Relaxed structures: R-3m Ba3V2O8(0001) on Pm-3m BaSnO3(100)

3 cells of Ba3V2O8(0001) on 5 of BaSnO3(100), with [1-210] along [011]; the film is strained by +1.4% and −2.4% in the plane and +0.6% along its normal. The learned potential PET-MAD placed the film on the substrate, for up to three pairs of terminations. DFT then relaxed up to 6 Å on each side of the interface, with the rest of the substrate held and the rest of the film rigid, and the same atoms of each slab alone.

The interface (52 Ba, 147 O, 25 Sn and 18 V atoms), relaxed in r2SCAN+rVV10:
242
Lattice="4.1233 4.1233 0 -12.3698 8.2465 0 0 0 53.76" pbc="T T F"
O -2.065 2.06 6.698
O 2.059 2.06 6.698
O -6.188 6.183 6.698
O -2.065 6.183 6.698
O -6.188 10.307 6.698
Ba -4.122 4.122 6.822
Ba 0.001 4.122 6.822
Ba -12.368 8.245 6.822
Ba -8.245 8.245 6.822
Ba -4.122 8.245 6.822
Sn -2.063 2.059 8.737
Sn 2.061 2.059 8.737
Sn -6.186 6.183 8.737
Sn -2.063 6.183 8.737
Sn -6.186 10.306 8.737
O 0 2.06 8.758
O -2.061 4.122 8.758
O 2.062 4.122 8.758
O -8.246 6.183 8.758
O -4.123 6.183 8.758
O 0 6.183 8.758
O -10.308 8.245 8.758
O -6.184 8.245 8.758
O -2.061 8.245 8.758
O -8.247 10.306 8.758
O -2.063 2.062 10.807
O 2.061 2.062 10.807
Ba -4.126 4.12 10.836
Ba -0.003 4.12 10.836
Ba 4.121 4.12 10.836
O -6.186 6.185 10.807
O -2.063 6.185 10.807
Ba -8.249 8.244 10.836
Ba -4.126 8.244 10.836
O -6.186 10.309 10.807
Sn -2.062 2.062 12.871
O 0 2.062 12.871
Sn 2.062 2.062 12.871
O -6.185 4.123 12.871
O -2.062 4.123 12.871
O 2.062 4.123 12.871
O -8.247 6.185 12.871
Sn -6.185 6.185 12.871
O -4.123 6.185 12.871
Sn -2.062 6.185 12.871
O 0 6.185 12.871
O -10.308 8.246 12.871
O -6.185 8.246 12.871
O -8.246 10.308 12.871
Sn -6.185 10.308 12.871
Ba 0 0 14.932
O -2.062 2.062 14.932
O 2.062 2.062 14.932
Ba -4.123 4.123 14.932
Ba 0 4.123 14.932
O -6.185 6.185 14.932
O -2.062 6.185 14.932
Ba -8.246 8.246 14.932
Ba -4.123 8.246 14.932
O -6.185 10.308 14.932
Sn -2.062 2.062 16.994
O 0 2.062 16.994
Sn 2.062 2.062 16.994
O -6.185 4.123 16.994
O -2.062 4.123 16.994
O 2.062 4.123 16.994
O -8.247 6.185 16.994
Sn -6.185 6.185 16.994
O -4.123 6.185 16.994
Sn -2.062 6.185 16.994
O 0 6.185 16.994
O -10.308 8.246 16.994
O -6.185 8.246 16.994
O -8.246 10.308 16.994
Sn -6.185 10.308 16.994
Ba 0 0 19.056
O -2.062 2.062 19.056
O 2.062 2.062 19.056
Ba -4.123 4.123 19.056
Ba 0 4.123 19.056
O -6.185 6.185 19.056
O -2.062 6.185 19.056
Ba -8.246 8.246 19.056
Ba -4.123 8.246 19.056
O -6.185 10.308 19.056
Sn -2.059 2.069 21.128
O 0.005 2.086 21.08
Sn 2.076 2.078 21.052
O -2.084 4.129 21.131
O 2.07 4.141 21.093
O -8.237 6.172 21.141
Sn -6.187 6.163 21.137
O -4.138 6.166 21.111
Sn -2.084 6.177 21.142
O -2.082 8.228 21.13
O -10.287 8.254 21.061
O -8.23 10.318 21.07
Sn -6.177 10.317 21.116
O -0.018 6.184 21.18
O -6.178 8.234 21.167
O -10.279 10.293 23.041
Ba 0.055 0.067 23.105
O -2.004 2.082 23.191
Ba -4.157 4.069 23.238
Ba -0.026 4.16 23.218
O -6.141 6.101 23.246
Ba -8.198 8.247 23.184
Ba -4.166 8.202 23.218
O -6.205 10.382 23.168
O -2.174 6.189 23.265
O 2.116 4.139 25.019
Sn -10.19 10.413 24.981
O -8.321 6.066 25.059
O -8.2 10.464 25.102
O 0.131 2.062 25.22
O -2.205 4.034 25.184
O -0.018 6.17 25.203
O -6.227 8.269 25.195
O -10.229 8.386 25.203
Sn -6.209 10.434 25.237
Sn -1.967 2.005 25.275
Sn -2.088 6.059 25.341
Sn -6.319 6.151 25.308
O -4.242 6.106 25.543
O -2.164 8.162 25.517
Ba -4.072 3.69 27.318
Ba -4.698 8.282 27.316
O -1.891 1.849 27.397
O -1.842 5.531 27.502
O -7.021 6.52 27.483
O -9.923 6.645 27.464
Ba -11.31 9.302 27.617
O -8.405 8.966 27.831
O 0.673 3.67 28.129
V -8.423 7.348 28.143
O 3.381 3.517 28.221
V 2.049 4.546 28.478
O -2.426 7.928 28.499
O -4.315 6.014 28.568
V -2.678 6.301 28.827
O -8.424 7.208 29.851
O -3.84 3.134 30.034
Ba -7.659 10.342 29.998
O 2.101 4.985 30.124
O -5.431 8.412 30.074
O -10.777 9.762 30.08
Ba -0.847 3.67 30.227
Ba -6.206 5.496 30.251
O -2.311 5.874 30.416
V -3.925 2.922 31.713
V -5.295 8.423 31.76
V -10.794 9.777 31.767
O -2.362 3.348 32.331
O -0.25 5.496 32.336
O -5.748 6.87 32.336
O -11.246 8.245 32.336
O -3.736 8.846 32.331
O -9.234 10.22 32.331
O 0.44 2.642 32.366
O -5.057 4.016 32.366
O -6.432 9.514 32.366
Ba 2.497 4.744 32.921
Ba -3.001 6.119 32.921
Ba -8.498 7.493 32.921
Ba -0.727 3.831 34.569
Ba -6.225 5.206 34.569
Ba -7.599 10.704 34.569
O 1.331 5.934 35.121
O -4.167 7.309 35.121
O -9.665 8.683 35.121
O 0.01 1.104 35.157
O 2.019 3.083 35.157
O -3.479 4.457 35.157
O -1.365 6.602 35.157
O -6.862 7.976 35.157
O -4.853 9.955 35.157
V -3.929 2.911 35.743
V -5.304 8.409 35.743
V -10.801 9.783 35.743
O -0.742 3.86 37.178
O -6.24 5.234 37.178
O -7.614 10.732 37.178
Ba 2.489 4.749 37.315
Ba -3.009 6.123 37.315
Ba -8.506 7.497 37.315
O -3.903 2.878 37.45
O -5.278 8.376 37.45
O -10.775 9.75 37.45
V -0.714 3.832 38.885
V -6.212 5.206 38.885
V -7.586 10.704 38.885
O -1.166 2.289 39.475
O 0.845 4.264 39.471
O -1.85 4.933 39.506
O -4.652 5.639 39.471
O -7.348 6.307 39.506
O -10.15 7.013 39.471
O -2.541 7.786 39.475
O -8.039 9.161 39.475
O -8.722 11.805 39.506
Ba -3.917 2.912 40.06
Ba -5.292 8.409 40.06
Ba -10.789 9.784 40.06
Ba 2.48 4.748 41.709
Ba -3.018 6.122 41.709
Ba -8.515 7.497 41.709
O 0.414 2.727 42.261
O -2.281 3.394 42.297
O -5.083 4.102 42.261
O -0.272 5.373 42.297
O -5.769 6.748 42.297
O -11.267 8.122 42.297
O -3.655 8.892 42.297
O -6.458 9.599 42.261
O -9.153 10.267 42.297
V -0.721 3.827 42.868
V -6.218 5.201 42.868
V -7.593 10.699 42.868
O 2.413 4.818 44.279
O -3.085 6.192 44.279
O -8.583 7.567 44.279
Ba -3.889 2.884 44.497
Ba -5.264 8.382 44.497
Ba -10.762 9.756 44.497
O -0.7 3.8 44.58
O -6.198 5.175 44.58
O -7.572 10.672 44.58
V 2.495 4.741 45.989
V -3.002 6.115 45.989
V -8.5 7.49 45.989
O -0.072 1.031 46.554
O 2.106 3.179 46.556
O -3.391 4.553 46.556
O -8.889 5.928 46.556
O -1.446 6.529 46.554
O -6.944 7.903 46.554
O 1.382 5.831 46.653
O -4.116 7.205 46.653
O -9.614 8.58 46.653
Ba -0.679 3.806 47.051
Ba -6.177 5.18 47.051
Ba -7.551 10.678 47.051

The strained slab of R-3m Ba3V2O8(0001) alone (27 Ba, 72 O and 18 V atoms), relaxed in r2SCAN+rVV10:
117
Lattice="4.1233 4.1233 0 -12.3698 8.2465 0 0 0 33.6" pbc="T T F"
Ba 1.529 1.566 7.066
Ba -3.97 2.939 7.066
Ba -5.343 8.437 7.066
O 3.685 3.753 7.451
O 0.968 4.261 7.51
O -1.812 5.128 7.452
O -4.53 5.635 7.505
O -7.31 6.502 7.451
O -10.027 7.01 7.507
O -1.329 2.227 7.581
O -2.703 7.724 7.585
O -8.201 9.098 7.583
V 2.487 4.756 8.115
V -3.012 6.129 8.115
V -8.509 7.504 8.115
O 1.533 1.548 9.535
O -3.966 2.921 9.535
O -5.341 8.418 9.535
Ba -0.723 3.889 9.635
Ba -6.217 5.266 9.635
Ba -7.594 10.762 9.634
O 2.525 4.636 9.823
O -2.979 6.004 9.823
O -8.475 7.381 9.823
V -3.92 2.921 11.247
V -5.294 8.419 11.247
V -10.792 9.793 11.247
O -2.359 3.353 11.818
O -0.247 5.501 11.823
O -5.745 6.875 11.823
O -11.243 8.249 11.823
O -3.733 8.851 11.818
O -9.231 10.225 11.818
O 0.443 2.647 11.854
O -5.054 4.021 11.854
O -6.429 9.519 11.854
Ba 2.5 4.749 12.408
Ba -2.998 6.123 12.408
Ba -8.496 7.498 12.408
Ba -0.724 3.836 14.057
Ba -6.222 5.211 14.057
Ba -7.596 10.709 14.057
O 0.013 1.109 14.644
O 2.022 3.088 14.645
O -3.476 4.462 14.645
O 1.334 5.939 14.608
O -1.362 6.606 14.644
O -4.164 7.314 14.608
O -6.859 7.981 14.644
O -9.662 8.688 14.608
O -4.85 9.96 14.645
V -3.926 2.916 15.231
V -5.301 8.414 15.231
V -10.798 9.788 15.231
O -0.739 3.865 16.666
O -6.237 5.239 16.666
O -7.612 10.737 16.666
Ba 2.492 4.753 16.802
Ba -3.006 6.128 16.802
Ba -8.503 7.502 16.802
O -3.9 2.883 16.938
O -5.275 8.381 16.938
O -10.772 9.755 16.938
V -0.711 3.837 18.372
V -6.209 5.211 18.372
V -7.583 10.709 18.372
O -1.164 2.294 18.963
O 0.848 4.269 18.958
O -1.847 4.937 18.994
O -4.649 5.644 18.958
O -7.345 6.312 18.994
O -10.147 7.018 18.958
O -2.538 7.791 18.963
O -8.036 9.166 18.963
O -8.72 11.809 18.994
Ba -3.914 2.917 19.548
Ba -5.289 8.414 19.548
Ba -10.786 9.789 19.548
Ba 2.483 4.753 21.197
Ba -3.015 6.127 21.197
Ba -8.512 7.502 21.197
O 0.417 2.732 21.748
O -5.08 4.106 21.748
O -6.455 9.604 21.748
O -2.278 3.399 21.784
O -0.269 5.378 21.785
O -5.766 6.753 21.785
O -11.264 8.127 21.785
O -3.652 8.897 21.784
O -9.15 10.271 21.784
V -0.718 3.832 22.356
V -6.215 5.206 22.356
V -7.59 10.704 22.356
O 2.416 4.823 23.767
O -3.082 6.197 23.767
O -8.58 7.572 23.767
Ba -3.887 2.889 23.985
Ba -5.261 8.386 23.985
Ba -10.759 9.761 23.985
O -0.697 3.805 24.068
O -6.195 5.179 24.068
O -7.569 10.677 24.068
V 2.498 4.746 25.477
V -2.999 6.12 25.477
V -8.497 7.495 25.477
O -0.069 1.036 26.042
O 2.109 3.184 26.043
O -3.388 4.558 26.043
O -8.886 5.933 26.043
O -1.444 6.534 26.042
O -6.941 7.908 26.042
O 1.385 5.836 26.141
O -4.113 7.21 26.141
O -9.611 8.585 26.141
Ba -0.676 3.811 26.539
Ba -6.174 5.185 26.539
Ba -7.548 10.683 26.539

The interface (52 Ba, 147 O, 25 Sn and 18 V atoms), relaxed in r2SCAN+rVV10:
242
Lattice="4.1233 4.1233 0 -12.3698 8.2465 0 0 0 53.76" pbc="T T F"
O -0.001 2.059 6.641
O -6.182 4.121 6.641
O -2.059 4.122 6.641
O 2.064 4.122 6.641
O -8.248 6.182 6.641
O -4.124 6.182 6.641
O -0.001 6.182 6.641
O -10.306 8.245 6.641
O -6.182 8.245 6.641
O -8.248 10.306 6.641
Sn -2.063 2.06 6.66
Sn 2.06 2.06 6.66
Sn -6.187 6.184 6.66
Sn -2.063 6.184 6.66
Sn -6.187 10.307 6.66
Ba -4.125 4.12 8.633
Ba -0.002 4.12 8.633
Ba 4.122 4.12 8.633
Ba -8.248 8.243 8.633
Ba -4.125 8.243 8.633
O -2.062 2.061 8.686
O 2.062 2.061 8.686
O -6.185 6.184 8.686
O -2.062 6.184 8.686
O -6.185 10.307 8.686
Sn -2.061 2.06 10.748
O 0.001 2.061 10.742
O -6.183 4.122 10.743
O -2.059 4.122 10.743
O 2.064 4.122 10.743
O -8.246 6.184 10.742
Sn -6.184 6.183 10.748
O -4.123 6.185 10.742
Sn -2.061 6.183 10.748
O 0.001 6.184 10.742
O -10.306 8.245 10.743
O -6.183 8.245 10.743
Sn -10.307 10.306 10.748
O -8.246 10.308 10.742
Sn -6.184 10.306 10.748
Ba 0 0 12.803
O -2.062 2.062 12.803
O 2.062 2.062 12.803
Ba -4.123 4.123 12.803
Ba 0 4.123 12.803
O -6.185 6.185 12.803
O -2.062 6.185 12.803
Ba -8.246 8.246 12.803
Ba -4.123 8.246 12.803
O -6.185 10.308 12.803
Sn -2.062 2.062 14.864
O 0 2.062 14.864
Sn 2.062 2.062 14.864
O -6.185 4.123 14.864
O -2.062 4.123 14.864
O 2.062 4.123 14.864
O -8.247 6.185 14.864
Sn -6.185 6.185 14.864
O -4.123 6.185 14.864
Sn -2.062 6.185 14.864
O 0 6.185 14.864
O -10.308 8.246 14.864
O -6.185 8.246 14.864
O -8.246 10.308 14.864
Sn -6.185 10.308 14.864
Ba 0 0 16.926
O -2.062 2.062 16.926
O 2.062 2.062 16.926
Ba -4.123 4.123 16.926
Ba 0 4.123 16.926
O -6.185 6.185 16.926
O -2.062 6.185 16.926
Ba -8.246 8.246 16.926
Ba -4.123 8.246 16.926
O -6.185 10.308 16.926
Sn -2.062 2.062 18.988
O 0 2.062 18.988
Sn 2.062 2.062 18.988
O -6.185 4.123 18.988
O -2.062 4.123 18.988
O 2.062 4.123 18.988
O -8.247 6.185 18.988
Sn -6.185 6.185 18.988
O -4.123 6.185 18.988
Sn -2.062 6.185 18.988
O 0 6.185 18.988
O -10.308 8.246 18.988
O -6.185 8.246 18.988
O -8.246 10.308 18.988
Sn -6.185 10.308 18.988
Ba 0.005 0.015 21.025
Ba -4.147 4.099 21.04
Ba -0.029 4.103 21.026
O -6.212 6.188 21.046
Ba -8.215 8.271 21.023
Ba -4.106 8.254 21.022
O -10.3 10.284 21.044
O -6.162 10.333 21.04
O -2.108 2.093 21.051
O -2.024 6.144 21.054
O 2.066 4.111 22.948
O -4.132 6.237 22.93
Sn -2.134 1.983 23.125
O -0.039 2.063 23.117
Sn 2.078 2.102 23.117
Sn -2.145 6.121 23.137
O -8.187 6.238 23.094
Sn -6.133 6.187 23.124
O -2.036 8.211 23.136
O -10.241 8.304 23.09
O -6.137 8.314 23.12
O -8.18 10.371 23.125
Sn -6.106 10.39 23.095
O -2.202 4.04 23.19
O -0.087 6.04 23.2
Ba -4.103 8.372 25.023
Ba -8.002 8.452 25.011
O 2.074 2.18 25.129
Ba -0.242 3.925 25.061
O -6.069 6.214 25.137
Ba -12.251 8.282 25.05
O -2.134 1.852 25.184
Ba -4.315 3.797 25.201
O -2.273 6.123 25.194
O -6.049 10.45 25.165
Ba 1.842 4.746 27.601
Ba -3.582 6.079 27.614
Ba -9.524 7.071 27.654
O -0.302 2.566 27.934
O -5.703 3.984 27.905
O -7.343 9.239 27.942
O -2.911 3.397 28.044
O -4.26 8.764 27.976
O -8.087 11.892 27.961
O -0.845 5.242 28.135
O -6.412 6.607 28.272
O -9.979 9.827 28.263
V -1.343 3.694 28.666
V -6.828 5.031 28.652
V -8.43 10.335 28.661
O 1.852 4.582 30.131
O -3.703 5.852 30.132
O -9.22 7.207 30.142
Ba 0.726 1.257 30.22
Ba -0.45 6.956 30.211
Ba -5.992 8.27 30.229
O -6.819 4.76 30.347
O -1.309 3.505 30.364
O -8.158 10.38 30.354
V 1.81 4.516 31.834
V -3.68 5.891 31.833
V -9.184 7.261 31.839
O -0.751 0.824 32.404
O 1.36 2.972 32.409
O -4.137 4.346 32.409
O 0.676 5.616 32.44
O -2.126 6.322 32.404
O -4.821 6.99 32.44
O -7.623 7.697 32.404
O -10.319 8.365 32.44
O -5.512 9.844 32.409
Ba -1.39 3.595 32.994
Ba -6.888 4.969 32.994
Ba -8.262 10.467 32.994
Ba 0.884 1.308 34.642
Ba -0.491 6.806 34.642
Ba -5.988 8.18 34.642
O -1.868 1.934 35.23
O 2.941 3.411 35.194
O 0.246 4.078 35.23
O -2.557 4.785 35.194
O -5.252 5.452 35.23
O -8.054 6.159 35.194
O -3.242 7.431 35.23
O -8.74 8.806 35.23
O -6.626 10.95 35.23
V 1.805 4.511 35.817
V -3.693 5.885 35.817
V -9.191 7.26 35.817
O 0.868 1.336 37.252
O -0.506 6.834 37.252
O -6.004 8.208 37.252
Ba -1.398 3.599 37.388
Ba -6.896 4.974 37.388
Ba -8.27 10.472 37.388
O 1.831 4.478 37.524
O -3.667 5.852 37.524
O -9.165 7.227 37.524
V 0.897 1.308 38.958
V -0.478 6.806 38.958
V -5.976 8.18 38.958
O -3.042 3.115 39.544
O -0.93 5.263 39.549
O -6.428 6.637 39.549
O -11.926 8.012 39.549
O -4.416 8.613 39.544
O -9.914 9.987 39.544
O -0.24 2.409 39.58
O -1.614 7.907 39.58
O -7.112 9.281 39.58
Ba 1.817 4.511 40.134
Ba -3.681 5.886 40.134
Ba -9.179 7.26 40.134
Ba -1.407 3.599 41.782
Ba -6.905 4.973 41.782
Ba -8.279 10.471 41.782
O 0.65 5.701 42.334
O -4.847 7.076 42.334
O -10.345 8.45 42.334
O -0.67 0.871 42.37
O 1.339 2.85 42.37
O -4.159 4.224 42.37
O -2.045 6.369 42.37
O -7.542 7.743 42.37
O -5.533 9.722 42.37
V 0.89 1.303 42.941
V -0.485 6.801 42.941
V -5.982 8.175 42.941
O -1.475 3.669 44.353
O -6.972 5.043 44.353
O -8.347 10.541 44.353
Ba 1.844 4.484 44.571
Ba -3.653 5.858 44.571
Ba -9.151 7.232 44.571
O 0.911 1.276 44.654
O -0.464 6.774 44.654
O -5.962 8.149 44.654
V -1.392 3.592 46.063
V -6.89 4.966 46.063
V -8.264 10.464 46.063
O -1.781 2.03 46.629
O 0.164 4.005 46.628
O -5.334 5.38 46.628
O -3.155 7.528 46.629
O -8.653 8.902 46.629
O -6.708 10.877 46.628
O 2.992 3.307 46.727
O -2.505 4.681 46.727
O -8.003 6.056 46.727
Ba 0.931 1.282 47.124
Ba -0.443 6.78 47.124
Ba -5.941 8.154 47.124
